Relaxed surfaces of TlIn3B4O12 (R-3c)

Miller indices refer to the conventional cell with roughly a = 9.7 Å, c = 15.6 Å. A slab's termination, or an adsorbate's site, needn't be the most stable one. Unless it was free, the lattice is the bulk crystal's, which may come from another functional.

A (01-12) slab (16 B, 12 In, 48 O and 4 Tl atoms), relaxed in r2SCAN+rVV10 with the first 40 atoms held:
80
Lattice="7.6512 0 0 0 9.7328 0 0 0 24.6466" pbc="T T F"
O 0.304 5.557 10.103
O 4.13 9.043 10.103
O 0.28 0.706 10.153
O 4.105 4.161 10.153
B 1.182 0.002 10.915
B 5.008 0 10.915
O 5.008 1.38 10.915
In 3.095 2.433 10.915
In 6.921 2.433 10.915
O 1.182 3.486 10.915
B 1.182 4.866 10.915
B 5.008 4.864 10.915
O 5.008 6.239 10.915
In 3.095 7.3 10.915
In 6.921 7.3 10.915
O 1.182 8.361 10.915
O 2.085 0.706 11.676
O 5.911 4.161 11.676
O 2.06 5.557 11.726
O 5.886 9.043 11.726
O 7.257 6.631 12.921
O 3.432 7.968 12.921
O 7.23 1.747 12.968
O 3.405 3.119 12.968
Tl 2.365 0 13.775
In 6.19 0 13.775
O 4.329 1.059 13.75
B 0.453 2.434 13.776
B 4.279 2.432 13.776
O 0.504 3.808 13.75
In 2.365 4.866 13.775
Tl 6.19 4.866 13.775
O 4.226 5.925 13.8
B 0.451 7.301 13.774
B 4.276 7.299 13.774
O 0.4 8.674 13.8
O 1.298 1.764 14.629
O 5.123 3.102 14.629
O 1.325 6.613 14.582
O 5.15 7.986 14.582
O 0.959 1.665 7.184
O 4.784 3.201 7.184
O 1.035 6.501 7.253
O 4.861 8.098 7.253
O 5.616 1.13 7.944
O 1.79 3.737 7.944
O 5.803 5.979 7.877
O 1.977 8.62 7.877
Tl 7.635 0.014 8.039
B 1.828 2.347 7.98
B 5.654 2.52 7.98
Tl 3.809 4.852 8.039
B 1.914 7.231 7.951
B 5.74 7.368 7.951
In 0.004 4.913 8.114
In 3.83 9.686 8.114
O 2.757 1.712 8.813
O 6.583 3.154 8.813
O 2.835 6.623 8.844
O 6.661 7.976 8.844
O 6.461 0.7 15.871
O 2.636 4.166 15.871
O 6.471 5.606 15.949
O 2.646 8.993 15.949
In 1.628 2.408 16.608
In 5.453 2.458 16.608
In 1.616 7.239 16.596
In 5.442 7.36 16.596
B 7.41 0.068 16.712
B 3.584 4.798 16.712
O 3.561 1.334 16.759
O 7.387 3.532 16.759
B 7.414 4.935 16.757
O 3.569 6.202 16.75
O 7.395 8.397 16.75
B 3.588 9.664 16.757
O 0.639 0.79 17.434
O 4.464 4.076 17.434
O 0.678 5.623 17.467
O 4.504 8.976 17.467

A (10-10) slab (32 B, 24 In, 96 O and 8 Tl atoms), relaxed in r2SCAN+rVV10:
160
Lattice="9.7328 0 0 0 15.5785 0 0 0 26.0887" pbc="T T F"
O 5.816 3.744 7.03
O 1.022 3.785 6.994
O 8.457 1.72 7.296
O 8.934 6.149 7.518
In 7.237 5.033 7.634
In 2.364 5.055 7.616
O 4.045 6.158 7.554
O 1.068 9.703 7.602
B 7.885 0.803 8.023
B 2.125 10.157 8.295
In 0.15 2.707 8.47
O 3.256 9.346 8.49
O 6.61 0.821 8.608
O 7.393 9.083 8.595
O 8.622 15.245 8.602
O 1.109 0.754 8.66
Tl 5.211 2.621 8.674
B 4.699 6.314 8.723
B 9.602 6.419 8.659
O 1.256 6.589 8.682
O 3.738 14.779 8.685
O 6.078 6.41 8.767
In 9.174 9.999 8.781
Tl 5.219 10.231 8.839
O 6.631 11.764 8.852
O 1.984 11.354 8.987
B 0.227 15.331 9.004
O 3.209 3.585 9.054
O 8.072 3.823 9.189
B 4.81 14.521 9.267
O 4.014 6.374 9.948
O 8.951 6.513 9.895
O 0.747 14.417 9.9
O 8.676 11.708 9.98
O 1.14 3.835 10.11
In 7.195 7.665 10.143
In 2.393 7.774 10.076
B 7.285 11.735 10.052
O 5.752 14.221 10.084
B 2.513 3.741 10.23
B 2.643 11.66 10.161
O 3.982 11.841 10.165
In 2.458 0.158 10.251
O 5.991 3.921 10.341
O 4.251 1.307 10.446
B 7.369 3.878 10.358
O 0.633 9.043 10.358
In 7.349 0.12 10.493
O 9.009 1.443 10.514
O 5.451 8.806 10.473
O 1.907 11.728 11.332
O 6.663 11.677 11.289
O 3.12 3.861 11.459
Tl 0.056 5.211 11.527
O 8.306 9.07 11.518
Tl 0.073 12.946 11.459
O 7.999 3.91 11.571
In 4.828 5.195 11.625
B 4.772 8.994 11.634
B 9.684 9.048 11.56
O 3.398 9.051 11.55
O 1.377 1.388 11.69
B 4.842 1.353 11.69
B 9.723 1.428 11.665
In 4.937 12.923 11.72
O 6.221 1.351 11.768
O 1.768 6.579 11.789
O 3.221 14.341 11.764
O 6.578 6.463 11.857
O 8.058 14.31 11.886
O 0.625 9.095 12.755
O 5.481 9.147 12.797
O 4.111 1.336 12.851
O 9.027 1.37 12.865
In 2.395 10.328 12.915
In 7.281 10.331 12.912
B 2.514 14.33 12.942
B 2.426 6.529 13.004
O 3.798 6.454 13.016
B 7.293 6.463 13.034
O 8.664 6.538 13.023
O 1.139 14.347 12.967
In 2.415 2.661 13.127
In 7.261 2.665 13.124
O 6.005 14.223 13.072
B 7.38 14.24 13.096
O 0.615 3.845 13.241
O 4.161 11.622 13.173
O 8.977 11.656 13.187
O 5.491 3.898 13.283
O 6.635 6.413 14.25
O 1.711 6.53 14.181
O 3.191 14.261 14.152
In 0.071 0.069 14.318
O 1.355 11.641 14.27
O 6.244 11.605 14.349
B 9.708 11.64 14.348
O 8.088 14.23 14.274
B 9.638 3.998 14.404
In 9.695 7.797 14.413
B 4.857 11.564 14.373
O 3.44 3.923 14.52
B 4.818 3.944 14.478
O 8.265 3.941 14.488
Tl 4.923 7.781 14.512
O 3.132 9.082 14.468
Tl 4.939 0.046 14.58
O 7.987 9.131 14.579
O 1.797 1.315 14.75
O 6.774 1.264 14.706
O 4.143 11.549 15.524
In 2.483 12.872 15.545
O 0.585 4.186 15.565
O 9.118 11.685 15.592
O 5.499 3.949 15.68
O 1.124 9.071 15.697
B 2.502 9.114 15.68
B 7.379 9.251 15.809
In 7.325 12.834 15.788
O 8.849 1.152 15.873
B 7.509 1.332 15.877
In 2.329 5.328 15.896
O 6.007 9.158 15.928
B 2.419 1.257 15.986
In 7.259 5.218 15.962
O 0.886 14.349 15.954
O 3.81 1.284 16.058
O 4.084 6.48 16.144
O 8.881 6.618 16.09
O 5.613 14.153 16.138
O 3.206 9.169 16.849
B 9.677 14.05 16.771
O 8.076 9.407 16.984
B 5.093 13.24 17.035
O 6.85 1.638 17.051
O 1.765 1.228 17.186
Tl 0.352 2.761 17.199
In 4.308 2.993 17.257
O 1.211 6.582 17.271
B 9.565 6.679 17.315
O 2.527 3.909 17.444
O 6.122 6.403 17.356
B 4.736 6.573 17.379
Tl 0.344 10.371 17.365
O 1.744 12.171 17.43
O 5.975 12.238 17.378
O 3.755 13.325 17.436
O 8.604 13.791 17.354
O 8.122 3.647 17.548
In 5.017 10.285 17.568
B 6.991 2.835 17.743
B 3.018 12.189 18.015
O 5.934 3.289 18.437
In 7.231 7.937 18.422
In 2.371 7.96 18.405
O 4.068 6.843 18.52
O 8.911 6.834 18.485
O 3.591 11.273 18.742
O 0.95 9.248 19.008
O 5.888 9.207 19.044

A (10-14) slab (24 B, 18 In, 72 O and 6 Tl atoms), relaxed in r2SCAN+rVV10 with the first 52 atoms held:
120
Lattice="9.7328 0 0 0 12.3801 0 0 0 26.0511" pbc="T T F"
Tl 0 0.344 11.279
In 4.866 0.344 11.279
B 0.002 3.439 11.279
O 3.486 3.439 11.279
B 4.866 3.439 11.279
O 8.361 3.439 11.279
Tl 0 6.534 11.279
In 4.866 6.534 11.279
O 1.372 9.629 11.279
B 4.866 9.629 11.279
O 6.247 9.629 11.279
B 9.731 9.629 11.279
O 0.706 2.391 11.822
O 5.557 2.354 11.78
O 4.176 8.544 11.78
O 9.027 8.581 11.822
O 3.119 0.692 12.548
O 6.613 6.882 12.548
O 7.968 0.726 12.591
O 1.764 6.916 12.591
In 2.433 2.709 13.046
In 7.3 2.709 13.046
B 2.434 5.805 13.046
O 3.808 5.801 12.989
B 7.301 5.802 13.047
In 2.433 8.899 13.046
In 7.3 8.899 13.046
B 2.432 11.992 13.047
O 5.925 11.991 12.989
B 7.299 11.995 13.046
O 8.674 5.807 13.104
O 1.059 11.997 13.104
O 1.747 4.725 13.545
O 6.631 4.691 13.502
O 3.102 10.881 13.502
O 7.986 10.915 13.545
O 4.161 3.026 14.271
O 9.043 3.063 14.313
O 5.572 9.216 14.271
O 0.69 9.253 14.313
B 0 1.978 14.814
O 1.38 1.978 14.814
B 4.864 1.978 14.814
O 6.239 1.978 14.814
In 0 5.073 14.814
Tl 4.866 5.073 14.814
B 0 8.168 14.814
O 3.494 8.168 14.814
B 4.868 8.168 14.814
O 8.352 8.168 14.814
In 0 11.263 14.814
Tl 4.866 11.263 14.814
O 4.375 6.176 7.22
O 5.357 12.367 7.22
B 5.022 5.045 7.685
B 4.71 11.235 7.685
O 6.337 4.868 7.837
O 3.395 11.058 7.837
Tl 4.841 1.909 7.881
Tl 4.892 8.099 7.881
O 4.1 3.954 7.969
O 5.633 10.144 7.969
O 1.856 2.258 8.983
O 7.877 8.448 8.983
O 6.707 2.215 9.057
O 3.026 8.405 9.057
B 2.42 1.14 9.485
B 7.372 1.065 9.514
O 8.7 1.066 9.546
O 1.033 7.256 9.546
B 2.361 7.255 9.514
B 7.313 7.33 9.485
O 3.808 1.085 9.635
In 2.503 4.141 9.556
In 7.246 4.223 9.585
O 5.925 7.275 9.635
In 7.23 10.331 9.556
In 2.487 10.413 9.585
O 3.149 6.155 9.916
O 8.005 6.187 9.879
O 6.584 12.345 9.916
O 1.728 12.377 9.879
O 0.668 4.453 10.623
O 9.065 10.644 10.623
O 5.525 4.532 10.786
O 4.208 10.722 10.786
O 4.184 0.923 15.349
O 5.549 7.113 15.349
O 9.068 0.918 15.403
O 0.664 7.108 15.403
O 8.026 5.384 16.131
O 1.707 11.574 16.131
O 3.106 5.487 16.248
O 6.627 11.677 16.248
In 2.441 1.188 16.515
O 1.005 4.339 16.466
O 5.973 4.265 16.527
In 7.292 7.378 16.515
O 3.76 10.455 16.527
O 8.727 10.529 16.466
In 7.229 1.298 16.56
B 7.376 4.249 16.605
B 2.317 4.365 16.584
In 2.503 7.488 16.56
B 2.357 10.439 16.605
B 7.416 10.555 16.584
O 3.015 3.232 17.05
O 6.718 9.422 17.05
O 7.969 3.143 17.098
O 1.764 9.333 17.098
O 5.546 1.544 18.089
In 4.805 3.553 18.085
O 4.187 7.734 18.089
In 4.928 9.743 18.085
O 3.336 0.58 18.255
O 6.396 6.77 18.255
B 4.672 0.406 18.388
B 5.061 6.597 18.388
O 4.458 5.436 18.812
O 5.274 11.626 18.812

A (01-15) slab (32 B, 24 In, 96 O and 8 Tl atoms), relaxed in r2SCAN+rVV10 with the first 64 atoms held:
160
Lattice="9.7328 0 0 4.8664 14.9771 0 0 0 27.5509" pbc="T T F"
In 2.433 3.118 11.584
In 7.3 3.118 11.584
Tl 4.866 10.607 11.584
In 9.733 10.607 11.584
O 11.497 13.482 11.848
O 5.557 6.007 11.9
O 6.613 13.489 11.902
O 10.438 6.011 11.955
O 3.486 4.886 12.314
B 4.866 4.886 12.314
O 8.361 4.886 12.314
B 9.735 4.886 12.314
O 8.674 12.336 12.272
B 7.301 12.373 12.315
B 12.167 12.376 12.314
O 13.54 12.413 12.357
O 5.557 3.765 12.729
O 10.438 3.761 12.673
O 11.48 11.26 12.726
O 6.631 11.266 12.781
In 2.433 6.654 13.045
In 7.3 6.654 13.045
In 4.866 14.142 13.045
Tl 9.733 14.142 13.045
O 7.968 2.041 13.309
O 3.119 2.048 13.363
O 4.161 9.546 13.417
O 9.043 9.543 13.361
O 1.059 0.894 13.733
B 2.432 0.931 13.776
B 7.299 0.935 13.775
O 5.925 0.971 13.818
B 4.864 8.421 13.775
O 6.239 8.421 13.775
B 9.733 8.421 13.775
O 11.113 8.421 13.775
O 4.161 7.296 14.134
O 9.043 7.3 14.19
O 7.968 14.802 14.242
O 12.852 14.795 14.187
In 4.866 2.701 14.506
Tl 9.733 2.701 14.506
In 7.3 10.189 14.506
In 12.166 10.189 14.506
O 6.631 5.576 14.77
O 11.48 5.583 14.825
O 5.557 13.078 14.822
O 10.438 13.082 14.878
O 3.808 4.43 15.194
B 2.434 4.467 15.237
B 7.301 4.47 15.236
B 4.866 11.957 15.237
O 8.361 11.957 15.237
B 9.735 11.957 15.237
O 13.219 11.957 15.237
O 8.674 4.507 15.279
O 6.613 3.354 15.649
O 10.438 10.832 15.596
O 1.764 3.36 15.703
O 5.557 10.836 15.651
Tl 4.866 6.236 15.967
In 9.733 6.236 15.967
In 7.3 13.725 15.967
In 12.166 13.725 15.967
Tl 0.084 0.085 6.868
O 3.256 3.199 7.478
O 7.983 2.988 7.637
O 1.09 2.256 7.711
O 5.95 1.814 7.754
B 2.44 2.17 7.839
B 7.36 1.844 7.96
In 4.788 0.175 8.095
O 2.924 0.925 8.281
O 7.994 0.735 8.447
Tl 4.868 3.679 8.695
In 9.63 3.57 8.769
O 10.888 13.695 8.785
O 6.445 6.43 8.943
O 11.359 6.511 8.915
O 5.697 13.859 8.924
O 8.619 13.379 8.964
O 8.589 5.374 9.22
B 7.205 5.391 9.303
B 9.862 12.827 9.274
B 2.316 5.43 9.365
O 3.705 5.502 9.357
B 5 12.773 9.405
O 13.391 12.809 9.46
O 6.616 4.204 9.81
O 1.7 4.264 9.813
O 5.669 11.688 9.859
O 10.183 11.706 9.872
Tl 9.736 7.097 10.117
In 7.237 14.544 10.125
In 12.346 14.504 10.128
In 4.886 7.046 10.184
O 12.885 9.932 10.448
O 4.204 2.524 10.548
O 9.061 2.514 10.534
O 8.032 9.884 10.556
O 6.266 1.345 10.832
O 1.405 1.389 10.807
O 5.929 8.765 10.788
B 7.313 8.808 10.828
B 4.892 1.382 10.874
B 9.764 1.386 10.885
B 12.205 8.85 10.853
O 10.823 8.878 10.888
O 4.188 0.223 11.12
O 7.94 7.607 11.23
O 9.107 0.257 11.302
O 3.13 7.686 11.26
O 4.225 1.721 16.334
O 3.045 9.081 16.283
O 7.898 9.13 16.296
O 9.061 1.688 16.413
O 1.364 0.5 16.74
B 4.839 0.506 16.718
O 6.233 0.498 16.736
B 9.702 0.475 16.746
B 7.252 7.995 16.71
B 12.082 7.969 16.69
O 10.716 8.003 16.798
O 5.885 8.051 16.884
O 8.963 14.429 17.037
O 13.856 14.368 17.025
O 3.047 6.871 17.135
O 7.956 6.877 17.085
In 7.262 2.245 17.345
In 4.747 9.875 17.31
In 2.43 2.225 17.35
Tl 9.629 10.017 17.404
O 6.721 12.499 17.603
O 11.525 12.484 17.603
O 10.428 5.143 17.739
O 5.623 5.095 17.796
O 3.606 3.864 18.206
B 5.002 3.899 18.221
O 8.468 3.853 18.224
B 9.864 3.926 18.194
B 7.037 11.469 18.328
B 11.926 11.478 18.327
O 13.14 10.86 18.53
O 5.753 2.863 18.619
O 10.668 2.937 18.614
In 2.506 5.586 18.767
In 7.425 5.615 18.762
O 6.033 10.54 18.815
O 8.257 10.945 18.765
O 10.937 10.646 19.041
O 4.328 8.469 19.412
O 9.18 8.479 19.5
In 7.242 9.058 19.51
In 12.131 9.062 19.499
B 4.846 7.216 19.721
O 6.268 7.218 19.785
B 9.72 7.23 19.755
O 11.14 7.231 19.774
O 4.124 6.123 19.958
O 9.018 6.118 19.979

A (01-12) slab (24 B, 18 In, 72 O and 6 Tl atoms), relaxed in r2SCAN+rVV10 with the first 48 atoms held:
120
Lattice="7.6512 0 0 0 9.7328 0 0 0 30.3672" pbc="T T F"
O 2.085 0.706 11.676
O 5.911 4.161 11.676
O 2.06 5.557 11.726
O 5.886 9.043 11.726
O 7.257 6.631 12.921
O 3.432 7.968 12.921
O 7.23 1.747 12.968
O 3.405 3.119 12.968
Tl 2.365 0 13.775
In 6.19 0 13.775
O 4.329 1.059 13.75
B 0.453 2.434 13.776
B 4.279 2.432 13.776
O 0.504 3.808 13.75
In 2.365 4.866 13.775
Tl 6.19 4.866 13.775
O 4.226 5.925 13.8
B 0.451 7.301 13.774
B 4.276 7.299 13.774
O 0.4 8.674 13.8
O 1.298 1.764 14.629
O 5.123 3.102 14.629
O 1.325 6.613 14.582
O 5.15 7.986 14.582
O 6.495 0.69 15.824
O 2.669 4.176 15.824
O 6.47 5.572 15.874
O 2.644 9.027 15.874
B 7.373 0 16.635
O 3.547 1.372 16.635
In 1.634 2.433 16.635
In 5.46 2.433 16.635
O 7.373 3.494 16.635
B 3.547 4.866 16.635
B 7.373 4.868 16.635
O 3.547 6.247 16.635
In 1.634 7.3 16.635
In 5.46 7.3 16.635
O 7.373 8.352 16.635
B 3.547 9.731 16.635
O 0.599 0.69 17.447
O 4.425 4.176 17.447
O 0.624 5.572 17.397
O 4.45 9.027 17.397
O 5.796 1.764 18.641
O 1.971 3.102 18.641
O 5.769 6.613 18.689
O 1.944 7.986 18.689
O 0.922 1.677 7.194
O 4.748 3.189 7.194
O 1.004 6.509 7.266
O 4.83 8.09 7.266
O 5.792 5.978 7.885
O 1.966 8.621 7.885
O 5.599 1.127 7.959
B 1.804 2.35 7.983
B 5.629 2.516 7.983
O 1.774 3.739 7.959
B 1.896 7.233 7.953
B 5.722 7.366 7.953
Tl 7.628 0.019 8.056
Tl 3.803 4.848 8.056
In 7.647 4.927 8.158
In 3.822 9.672 8.158
O 2.73 1.702 8.811
O 6.555 3.164 8.811
O 2.82 6.615 8.836
O 6.645 7.985 8.836
O 0.238 0.698 10.194
O 4.064 4.168 10.194
O 0.277 5.575 10.163
O 4.102 9.024 10.163
B 1.169 0.007 10.924
O 4.992 1.375 10.897
In 3.072 2.426 10.889
In 6.898 2.44 10.889
O 1.166 3.492 10.897
B 1.168 4.868 10.94
B 4.995 4.859 10.924
O 5.014 6.238 10.893
In 3.086 7.268 10.903
In 6.911 7.331 10.903
O 1.189 8.361 10.893
B 4.994 9.731 10.94
Tl 4.759 0.027 19.541
O 2.776 1.061 19.535
B 2.83 2.431 19.472
B 6.656 2.435 19.472
O 6.602 3.805 19.535
Tl 0.933 4.839 19.541
In 4.751 4.888 19.505
O 2.877 5.927 19.479
B 2.836 7.3 19.469
B 6.661 7.299 19.469
O 6.703 8.673 19.479
In 0.925 9.711 19.505
O 7.551 1.74 20.247
O 3.726 3.126 20.247
O 7.534 6.629 20.288
O 3.709 7.971 20.288
O 5.027 5.574 21.588
O 1.202 9.025 21.588
O 5.038 0.756 21.688
O 1.213 4.11 21.688
In 0.164 2.355 22.283
In 3.99 2.512 22.283
In 0.178 7.268 22.288
In 4.004 7.331 22.288
B 5.976 4.932 22.424
B 2.15 9.667 22.424
B 5.979 0.065 22.48
O 2.128 1.337 22.456
O 5.953 3.529 22.456
B 2.154 4.801 22.48
O 2.117 6.202 22.461
O 5.943 8.397 22.461
O 6.868 5.649 23.132
O 3.043 8.951 23.132
O 6.91 0.74 23.181
O 3.084 4.127 23.181
